Relaxed surfaces of Ti6In2N (P4/mmm)

Miller indices refer to the conventional cell with roughly a = 4.2 Å, c = 8.4 Å. A slab's termination, or an adsorbate's site, needn't be the most stable one. Unless it was free, the lattice is the bulk crystal's, which may come from another functional.

A (001) slab (4 In, 2 N and 12 Ti atoms, net moment 8 μB), relaxed in r2SCAN with the first 9 atoms held:
18
Lattice="4.1492 0 0 0 4.1492 0 0 0 29.6888" pbc="T T F"
N 0 0 11.629
Ti 2.075 0 11.629
Ti 0 2.075 11.629
Ti 0 0 13.752
In 2.075 2.075 13.781
Ti 2.075 0 15.907
Ti 0 2.075 15.907
In 2.075 2.075 18.034
Ti 0 0 18.063
Ti 2.075 0 7.455
Ti 0 2.075 7.455
Ti 0 0 9.482
In 2.075 2.075 9.495
N 0 0 20.162
Ti 2.075 0 20.19
Ti 0 2.075 20.19
Ti 0 0 22.225
In 2.075 2.075 22.382

A (100) slab (6 In, 3 N and 18 Ti atoms, net moment 13.2 μB), relaxed in r2SCAN with the first 9 atoms held:
27
Lattice="4.1492 0 0 0 8.5574 0 0 0 25.0731" pbc="T T F"
N 0 0 11.499
Ti 2.075 0 11.499
Ti 0 2.124 11.499
Ti 2.075 4.279 11.499
Ti 0 6.434 11.499
Ti 0 0 13.574
In 2.075 2.153 13.574
Ti 0 4.279 13.574
In 2.075 6.405 13.574
N 0 0 7.188
Ti 0 2.006 7.41
Ti 2.075 4.279 7.413
Ti 0 6.552 7.41
Ti 2.075 0 7.48
Ti 0 0 9.423
In 2.075 2.152 9.422
Ti 0 4.279 9.42
In 2.075 6.405 9.422
N 0 0 15.623
Ti 0 2.128 15.642
Ti 0 6.43 15.642
Ti 2.075 0 15.664
Ti 2.075 4.279 15.67
Ti 0 0 17.644
Ti 0 4.279 17.563
In 2.075 2.143 17.75
In 2.075 6.414 17.75

A (112) slab (20 In, 10 N and 60 Ti atoms, net moment 47.8 μB), relaxed in r2SCAN:
90
Lattice="5.8679 0 0 0 20.7521 0 0 0 26.7986" pbc="T T F"
N 0 0.101 7.724
In 2.934 12.176 8.319
In 0 17.344 8.318
Ti 0 1.784 8.493
In 2.934 1.866 8.481
In 0 7.043 8.45
Ti 2.934 17.402 8.529
Ti 1.505 19.926 8.476
Ti 4.363 19.926 8.476
Ti 1.52 9.597 8.632
Ti 4.348 9.597 8.632
Ti 0 12.154 8.633
Ti 1.489 14.777 8.602
Ti 4.379 14.777 8.602
Ti 1.442 4.401 8.744
Ti 4.426 4.401 8.744
Ti 2.934 7.096 8.721
N 2.934 19.101 9.715
N 2.934 8.806 9.881
Ti 2.934 0.103 10.917
Ti 1.452 13.107 10.897
Ti 4.416 13.107 10.897
Ti 0 15.657 10.878
In 2.934 15.697 10.914
Ti 1.454 18.276 10.924
Ti 4.414 18.276 10.924
In 0 0.14 10.96
Ti 1.451 2.733 10.991
Ti 4.417 2.733 10.991
Ti 0 5.403 11.034
In 0 10.519 10.987
Ti 2.934 10.588 11.044
In 2.934 5.345 11.066
Ti 1.462 7.968 11.091
Ti 4.406 7.968 11.091
N 0 17.403 12.109
N 0 7.121 12.284
Ti 2.934 13.939 13.306
In 0 13.974 13.315
Ti 1.469 16.565 13.315
Ti 4.399 16.565 13.315
Ti 0 19.157 13.327
Ti 1.467 1.04 13.399
Ti 4.401 1.04 13.399
In 0 3.643 13.431
Ti 1.467 11.416 13.399
Ti 4.401 11.416 13.399
In 2.934 19.189 13.368
Ti 2.934 3.675 13.472
Ti 1.465 6.267 13.484
Ti 4.403 6.267 13.484
Ti 0 8.893 13.493
In 2.934 8.858 13.484
N 2.934 15.711 14.515
N 2.934 5.429 14.69
Ti 1.472 14.864 15.707
Ti 4.396 14.864 15.707
In 0 17.487 15.733
In 2.934 1.939 15.839
Ti 0 12.244 15.754
In 2.934 12.313 15.812
Ti 2.934 17.429 15.765
Ti 1.483 20.099 15.808
Ti 4.385 20.099 15.808
Ti 0 1.977 15.881
Ti 1.48 4.555 15.875
Ti 4.388 4.555 15.875
In 0 7.135 15.885
Ti 2.934 7.175 15.921
Ti 1.482 9.725 15.902
Ti 4.385 9.725 15.902
N 0 14.026 16.917
N 0 3.731 17.084
Ti 0 15.736 18.078
Ti 1.492 18.431 18.055
Ti 4.376 18.431 18.055
Ti 1.445 8.055 18.197
Ti 4.423 8.055 18.197
Ti 2.934 10.678 18.166
Ti 1.414 13.235 18.166
Ti 4.454 13.235 18.166
In 0 0.214 18.318
Ti 2.934 0.295 18.306
Ti 1.429 2.906 18.323
Ti 4.439 2.906 18.323
Ti 0 5.43 18.27
In 2.934 15.789 18.348
In 2.934 5.488 18.48
In 0 10.656 18.48
N 2.934 1.979 19.075

A (201) slab (12 In, 6 N and 36 Ti atoms, net moment 27.7 μB), relaxed in r2SCAN with the first 20 atoms held:
54
Lattice="4.1492 0 0 0 17.6107 0 0 0 26.7973" pbc="T T F"
Ti 2.075 3.181 11.382
Ti 0 11.986 11.382
Ti 0 5.275 11.89
In 2.075 14.052 11.883
N 0 7.339 12.391
Ti 2.075 7.339 12.391
Ti 0 16.144 12.391
In 2.075 0.626 12.898
Ti 0 9.403 12.891
Ti 0 2.692 13.399
Ti 2.075 11.497 13.399
In 2.075 4.758 13.9
Ti 0 13.592 13.906
Ti 0 6.85 14.407
N 0 15.655 14.407
Ti 2.075 15.655 14.407
Ti 0 0.109 14.907
In 2.075 8.942 14.914
Ti 2.075 2.203 15.415
Ti 0 11.008 15.415
Ti 2.075 4.351 7.438
In 2.075 15.063 7.858
Ti 0 6.356 7.984
N 0 8.361 8.221
Ti 0 17.121 8.434
Ti 2.075 8.287 8.505
In 2.075 1.627 8.772
Ti 0 10.255 8.893
Ti 0 3.625 9.28
Ti 2.075 12.434 9.379
Ti 0 14.572 9.759
In 2.075 5.737 9.904
Ti 2.075 16.655 10.35
Ti 0 7.847 10.387
N 0 16.618 10.404
Ti 0 1.099 10.854
In 2.075 9.927 10.884
Ti 0 4.298 15.9
In 2.075 13.095 15.895
N 0 6.369 16.391
Ti 2.075 6.35 16.413
Ti 0 15.193 16.423
Ti 0 8.435 16.901
In 2.075 17.29 17.031
Ti 0 1.823 17.358
Ti 2.075 10.593 17.419
Ti 0 12.668 17.851
In 2.075 3.799 17.966
Ti 0 5.863 18.34
Ti 2.075 14.628 18.346
N 0 14.538 18.543
In 2.075 7.963 18.909
Ti 0 16.464 18.857
Ti 0 9.981 19.097
